Relaxed surfaces of TiSnO4 (Pbca)

Miller indices refer to the conventional cell with roughly a = 18.8 Å, b = 5.6 Å, c = 5.2 Å. A slab's termination, or an adsorbate's site, needn't be the most stable one. Unless it was free, the lattice is the bulk crystal's, which may come from another functional.

A (010) slab (64 O, 16 Sn and 16 Ti atoms), relaxed in r2SCAN:
96
Lattice="5.1658 0 0 0 18.7781 0 0 0 24.7687" pbc="T T F"
O 4.817 0.069 7.246
O 4.2 4.626 7.192
O 2.932 9.458 7.246
O 3.548 14.015 7.192
O 2.217 2.186 7.346
O 0.366 11.575 7.346
O 1.832 6.885 7.401
O 0.751 16.275 7.401
Ti 0.819 1.23 7.995
Ti 1.764 10.619 7.995
Sn 0.313 5.8 8.063
Sn 2.27 15.189 8.063
Ti 2.754 8.023 8.442
Ti 4.995 17.412 8.442
Sn 3.224 3.458 8.504
Sn 4.525 12.847 8.504
O 4.502 7.315 8.851
O 3.247 16.704 8.851
O 4.942 2.413 8.971
O 1.568 4.584 9.01
O 2.807 11.802 8.971
O 1.015 13.973 9.01
O 1.327 9.249 9.089
O 1.256 18.638 9.089
O 4.17 4.725 10.031
O 3.579 14.114 10.031
O 2.417 2.459 10.238
O 2.044 7.165 10.167
O 0.166 11.848 10.238
O 0.539 16.554 10.167
O 4.032 9.347 10.269
O 3.717 18.736 10.269
Sn 0.657 3.521 10.546
Ti 0.408 8.277 10.537
Sn 1.926 12.91 10.546
Ti 2.175 17.666 10.537
Sn 3.113 5.935 11.382
Sn 4.636 15.324 11.382
Ti 3.319 1.257 11.463
Ti 4.43 10.646 11.463
O 4.823 6.979 11.717
O 2.926 16.368 11.717
O 1.723 0.143 11.784
O 4.94 2.238 11.776
O 0.86 9.532 11.784
O 2.809 11.627 11.776
O 1.488 4.792 11.86
O 1.095 14.181 11.86
O 4.071 4.792 12.909
O 3.678 14.181 12.909
O 4.305 0.143 12.984
O 2.357 2.238 12.992
O 3.443 9.532 12.984
O 0.226 11.627 12.992
O 2.24 6.979 13.052
O 0.343 16.368 13.052
Ti 0.736 1.257 13.306
Ti 1.847 10.646 13.306
Sn 0.53 5.935 13.387
Sn 2.053 15.324 13.387
Sn 3.24 3.521 14.223
Ti 2.99 8.277 14.232
Sn 4.509 12.91 14.223
Ti 4.758 17.666 14.232
O 5 2.459 14.53
O 1.449 9.347 14.5
O 2.749 11.848 14.53
O 1.134 18.736 14.5
O 4.627 7.165 14.601
O 3.122 16.554 14.601
O 1.587 4.725 14.738
O 0.996 14.114 14.738
O 3.91 9.249 15.679
O 3.839 18.638 15.679
O 2.359 2.413 15.797
O 4.151 4.584 15.758
O 0.224 11.802 15.797
O 3.598 13.973 15.758
O 1.919 7.315 15.917
O 0.664 16.704 15.917
Sn 0.641 3.458 16.264
Ti 0.171 8.023 16.327
Sn 1.942 12.847 16.264
Ti 2.412 17.412 16.327
Sn 2.895 5.8 16.706
Sn 4.853 15.189 16.706
Ti 3.402 1.23 16.774
Ti 4.347 10.619 16.774
O 4.8 2.186 17.423
O 4.415 6.885 17.368
O 2.949 11.575 17.423
O 3.334 16.275 17.368
O 2.234 0.069 17.522
O 0.349 9.458 17.522
O 1.618 4.626 17.577
O 0.965 14.015 17.577

A (100) slab (32 O, 8 Sn and 8 Ti atoms), relaxed in r2SCAN:
48
Lattice="5.1658 0 0 0 5.5942 0 0 0 33.2391" pbc="T T F"
O 1.037 0.923 7.418
O 3.619 1.874 7.418
Ti 4.76 0.791 8.444
Ti 2.177 2.006 8.444
O 2.9 0.722 9.504
O 0.317 2.075 9.504
O 2.747 3.52 9.587
O 0.164 4.872 9.587
Sn 4.451 3.31 10.724
Sn 1.869 5.082 10.724
O 0.972 3.618 11.857
O 3.555 4.773 11.857
O 0.982 0.808 12.004
O 3.565 1.989 12.004
Sn 4.469 0.473 13.13
Sn 1.886 2.324 13.13
O 2.716 0.686 14.188
O 0.133 2.111 14.188
O 2.816 3.537 14.464
O 0.233 4.854 14.464
Ti 4.481 3.323 15.44
Ti 1.898 5.068 15.44
O 0.962 3.596 16.502
O 3.545 4.796 16.502
O 1.621 0.798 16.737
O 4.204 1.999 16.737
Ti 3.267 0.526 17.799
Ti 0.685 2.271 17.799
O 4.933 0.74 18.775
O 2.35 2.057 18.775
O 5.033 3.483 19.051
O 2.45 4.908 19.051
Sn 3.28 3.27 20.109
Sn 0.697 5.121 20.109
O 1.601 3.606 21.235
O 4.184 4.786 21.235
O 1.611 0.821 21.383
O 4.194 1.976 21.383
Sn 3.297 0.513 22.516
Sn 0.714 2.285 22.516
O 5.002 0.722 23.652
O 2.419 2.075 23.652
O 4.849 3.519 23.735
O 2.266 4.872 23.735
Ti 2.989 3.588 24.795
Ti 0.406 4.803 24.795
O 1.546 3.72 25.822
O 4.129 4.671 25.822

A (410) slab (96 O, 24 Sn and 24 Ti atoms), relaxed in r2SCAN:
144
Lattice="5.1658 0 0 0 29.2118 0 0 0 24.4678" pbc="T T F"
O 4.949 2.889 7.313
O 2.8 17.494 7.313
O 0.845 13.752 7.356
O 1.738 28.358 7.356
O 1.757 6.579 7.603
O 2.906 10.026 7.584
O 0.826 21.185 7.603
O 4.843 24.632 7.584
O 4.228 0.112 8.043
O 3.521 14.718 8.043
Sn 3.415 1.991 8.1
O 2.493 3.945 8.137
O 4.274 7.449 8.144
Sn 4.333 16.596 8.1
O 0.089 18.551 8.137
O 3.475 22.055 8.144
O 0.218 11.016 8.225
Sn 4.511 12.868 8.218
O 2.365 25.622 8.225
Sn 3.238 27.474 8.218
Ti 3.168 5.753 8.326
Ti 4.581 20.358 8.326
Ti 4.364 9.342 8.414
Ti 3.385 23.948 8.414
O 1.657 1.523 8.923
O 2.719 12.333 8.912
O 0.926 16.129 8.923
O 5.03 26.939 8.912
O 4.973 5.219 9.009
O 2.776 19.825 9.009
Sn 0.722 3.412 9.053
Ti 0.715 6.943 9.113
O 1.007 8.831 9.133
Ti 1.917 10.525 9.067
Sn 1.82 14.276 9.068
Sn 1.861 18.018 9.053
Ti 1.868 21.549 9.113
O 1.576 23.437 9.133
Ti 0.666 25.131 9.067
Sn 0.763 28.881 9.068
O 4.265 2.383 9.891
O 2.414 6.164 9.937
O 3.484 16.989 9.891
O 0.169 20.77 9.937
O 3.573 9.713 9.961
O 0.153 13.458 9.986
O 4.176 24.319 9.961
O 2.43 28.064 9.986
O 1.651 3.555 10.9
O 2.783 14.377 10.936
O 0.932 18.16 10.9
O 4.966 28.983 10.936
O 5.064 7.144 10.983
O 2.685 21.75 10.983
O 1.659 10.849 11.089
O 0.924 25.455 11.089
Sn 3.311 2.602 11.664
Sn 3.368 6.312 11.742
Ti 4.459 13.636 11.746
Sn 4.437 17.208 11.664
Sn 4.381 20.918 11.742
Ti 3.29 28.242 11.746
O 2.365 0.811 11.836
O 4.225 4.48 11.762
O 4.213 11.762 11.809
O 0.217 15.417 11.836
O 3.524 19.086 11.762
O 3.536 26.368 11.809
O 2.501 8.242 11.912
Ti 3.226 10.006 11.881
O 0.082 22.848 11.912
Ti 4.522 24.612 11.881
Ti 0.643 0.315 12.586
O 5.084 2.078 12.555
O 4.948 9.51 12.632
Ti 1.94 14.92 12.586
O 2.665 16.684 12.555
O 2.8 24.116 12.632
Sn 0.785 4.008 12.726
O 1.642 5.84 12.706
Ti 0.707 11.29 12.722
O 0.953 13.164 12.659
Sn 1.798 18.614 12.726
O 0.941 20.446 12.706
Ti 1.876 25.896 12.722
O 1.63 27.77 12.659
Sn 0.728 7.719 12.804
Sn 1.855 22.325 12.804
O 3.507 14.078 13.378
O 4.241 28.684 13.378
O 2.481 3.176 13.485
O 2.383 10.549 13.531
O 0.102 17.782 13.485
O 0.2 25.155 13.531
O 4.234 6.766 13.568
O 3.515 21.372 13.568
O 0.99 0.607 14.507
O 4.996 4.157 14.531
O 5.013 11.469 14.482
O 1.593 15.213 14.507
O 2.752 18.763 14.531
O 2.736 26.075 14.482
O 1.682 7.937 14.577
O 0.901 22.543 14.577
O 3.59 1.49 15.334
O 4.159 16.096 15.334
Ti 3.298 3.378 15.355
Sn 3.305 6.908 15.415
Sn 3.346 10.651 15.4
Ti 3.249 14.402 15.4
Ti 4.451 17.984 15.355
Sn 4.444 21.514 15.415
Sn 4.403 25.257 15.4
Ti 4.499 29.007 15.4
O 2.39 5.102 15.459
O 4.24 8.798 15.545
O 0.193 19.708 15.459
O 3.509 23.404 15.545
O 2.447 12.593 15.556
O 0.136 27.199 15.556
Ti 1.781 0.979 16.054
Ti 0.585 4.568 16.142
Ti 0.802 15.585 16.054
Ti 1.998 19.174 16.142
O 4.948 13.911 16.242
O 2.801 28.516 16.242
O 1.691 2.872 16.323
O 5.076 6.375 16.331
Sn 0.655 12.058 16.25
O 0.892 17.478 16.323
O 2.672 20.981 16.331
Sn 1.928 26.664 16.25
Sn 0.833 8.33 16.368
O 1.645 10.209 16.425
Sn 1.75 22.936 16.368
O 0.938 24.815 16.425
O 0.323 0.295 16.884
O 4.34 3.742 16.864
O 2.26 14.901 16.884
O 3.409 18.348 16.864
O 4.321 11.174 17.112
O 3.428 25.78 17.112
O 2.366 7.432 17.155
O 0.217 22.038 17.155

A (411) slab (128 O, 32 Sn and 32 Ti atoms), relaxed in r2SCAN:
192
Lattice="7.6145 0 0 -1.2105 24.1469 0 0 0 26.6433" pbc="T T F"
O 5.332 24.136 7.351
O 7.452 2.595 7.637
O 1.83 18.193 7.592
O 2.317 23.512 7.645
O 3.058 20.535 7.652
O 7.03 5.33 7.812
O 7.147 8.64 7.909
O 2.903 14.848 8.12
Sn 0.453 0.799 8.336
O 4.713 2.293 8.321
Ti 6.233 3.714 8.291
O 0.754 11.235 8.286
O 4.381 17.21 8.278
Sn 1.638 21.799 8.317
O 4.218 7.716 8.414
Ti 3.43 18.88 8.353
O 0.131 20.308 8.368
O 4.359 4.739 8.46
O 0.171 13.993 8.497
O -0.192 22.896 8.479
Sn 5.015 0.279 8.594
O 5.341 10.823 8.835
O 1.933 4.749 8.946
Sn 1.076 9.354 8.939
Ti 0.716 18.416 8.945
Sn 6.062 21.461 8.929
Ti 3.174 3.33 9.009
Ti 3.312 6.303 8.994
Sn 6.852 12.293 8.967
O 5.035 13.412 8.956
Ti 4.397 15.527 8.97
O 2.094 1.678 9.134
O 1.591 7.27 9.074
O 5.075 19.714 9.226
Ti 0.238 5.814 9.316
Sn 5.709 8.775 9.255
Ti 1.54 14.767 9.321
O 0.778 16.572 9.442
O 4.405 22.516 9.417
Sn 3.758 11.947 9.545
O 2.826 10.106 9.737
O 6.818 0.826 9.943
O 6.909 4.049 9.948
O 2.246 18.984 9.863
O 6.419 6.873 10.07
O 2.204 13.041 10.184
O 1.809 21.831 10.332
O -0.26 9.538 10.448
O 5.87 15.855 10.379
O 4.065 0.245 10.507
O 3.365 15.589 10.479
O -0.458 18.351 10.599
O 3.557 3.099 10.768
O 3.619 6.248 10.817
O 6.521 21.271 10.884
O -0.562 12.412 10.994
Ti 2.656 1.314 11.195
O 4.827 8.736 11.158
Ti -0.047 16.482 11.246
O 0.763 14.787 11.264
Sn 5.624 19.43 11.296
Sn 3.544 22.517 11.273
O 0.769 5.454 11.396
O 0.16 24.075 11.435
O 4.366 11.602 11.458
O 4.26 17.928 11.525
O 0.927 2.397 11.598
Ti 7.218 0.982 11.741
O 3.901 20.547 11.701
Ti 7.399 3.893 11.846
Sn 5.393 6.839 11.821
Ti 4.64 16.019 11.802
O 1.899 8.393 11.891
Sn 3.313 9.876 11.865
Ti 1.2 12.981 11.872
Sn 2.515 19.027 11.887
Sn 0.464 22.116 11.864
O 6.054 2.386 12.055
O 1.579 11.053 12.119
O 5.633 4.843 12.225
O 5.06 23.453 12.246
O 1.45 17.309 12.258
Sn 2.247 6.439 12.352
Sn 0.201 9.547 12.399
O 5.005 14.134 12.417
Ti 4.388 3.402 12.532
Ti 5.84 12.439 12.483
O 0.937 20.173 12.451
O 3.434 1.679 12.834
O 6.94 7.703 12.783
O 6.343 16.571 12.757
O 2.219 22.627 12.855
O 2.907 4.507 13.037
O 6.271 10.618 13.133
O 3.975 7.072 13.315
O 2.379 13.474 13.27
O 5.934 19.461 13.328
O -0.085 13.059 13.373
O 3.637 15.915 13.51
O -0.613 22.026 13.606
O 0.071 0.707 13.809
O 0.076 3.906 13.789
O 3.566 9.961 13.886
O 2.969 18.83 13.861
Ti 5.521 23.131 14.111
O 1.357 6.36 14.192
O 4.904 12.399 14.227
Ti 4.068 14.094 14.16
Sn 2.093 16.986 14.244
Sn 0.048 20.094 14.291
O 4.848 3.08 14.397
O 0.844 9.224 14.385
O 4.276 21.689 14.418
O 0.715 15.48 14.525
O 5.065 0 14.588
Sn 1.83 4.417 14.779
Sn -0.221 7.506 14.757
Ti 5.268 10.514 14.841
Ti 1.094 13.552 14.771
Sn 6.595 16.657 14.779
O 0.395 18.14 14.753
Sn 4.515 19.694 14.822
Ti 2.51 22.64 14.797
Ti 3.901 1.404 14.902
O 6.007 5.985 14.943
O 1.367 24.136 15.045
O 5.648 8.605 15.118
O 2.134 2.458 15.208
O 5.542 14.93 15.185
O 1.525 21.079 15.248
Sn 4.284 7.103 15.347
Ti 0.849 1.072 15.448
Sn 6.364 4.016 15.37
Ti 2.342 10.051 15.397
O 1.531 11.746 15.379
O 5.081 17.797 15.486
O 2.856 14.121 15.65
O 3.388 5.262 15.759
O 6.29 20.285 15.826
O 6.351 23.434 15.876
O 2.752 8.181 16.044
O 7.054 2.141 16.136
O 6.544 10.944 16.164
O 2.554 16.995 16.195
O 0.485 4.702 16.311
O 4.038 10.678 16.265
O 0.09 13.492 16.459
O 3.49 19.66 16.573
O 4.301 1.56 16.7
O 2.999 22.484 16.695
O 0.048 7.549 16.78
O -0.531 16.427 16.906
Sn 6.151 14.586 17.099
O 5.504 4.017 17.226
O 1.517 9.96 17.202
Ti 0.754 11.766 17.322
Ti 2.057 20.719 17.327
O 4.834 6.819 17.417
Sn 4.2 17.758 17.388
O 1.411 0.708 17.509
O 0.703 19.263 17.569
Ti 6.596 20.23 17.649
Ti -0.88 23.203 17.634
Sn 3.847 5.071 17.715
Ti 1.578 8.117 17.699
Ti 5.512 11.006 17.674
O 4.873 13.121 17.687
Sn 3.056 14.24 17.676
Sn 1.218 17.179 17.704
O 0.361 21.784 17.698
O 4.567 15.709 17.808
Sn 6.104 2.107 18.049
O 2.123 12.54 18.146
O 2.486 3.637 18.165
O 5.691 18.817 18.229
O 5.549 21.793 18.183
O 6.407 0.093 18.323
Sn 3.052 1.587 18.307
Sn 0.656 4.733 18.327
O 2.163 6.225 18.275
Ti 6.478 7.653 18.291
O 5.528 9.323 18.365
O 1.54 15.298 18.357
Ti 3.676 22.819 18.352
O 7.006 11.684 18.523
O 2.762 17.893 18.734
O 2.878 21.203 18.831
O -0.023 3.021 18.998
O 6.851 5.998 18.991
O 2.457 23.938 19.006
O 0.465 8.34 19.051
O 4.577 2.397 19.292
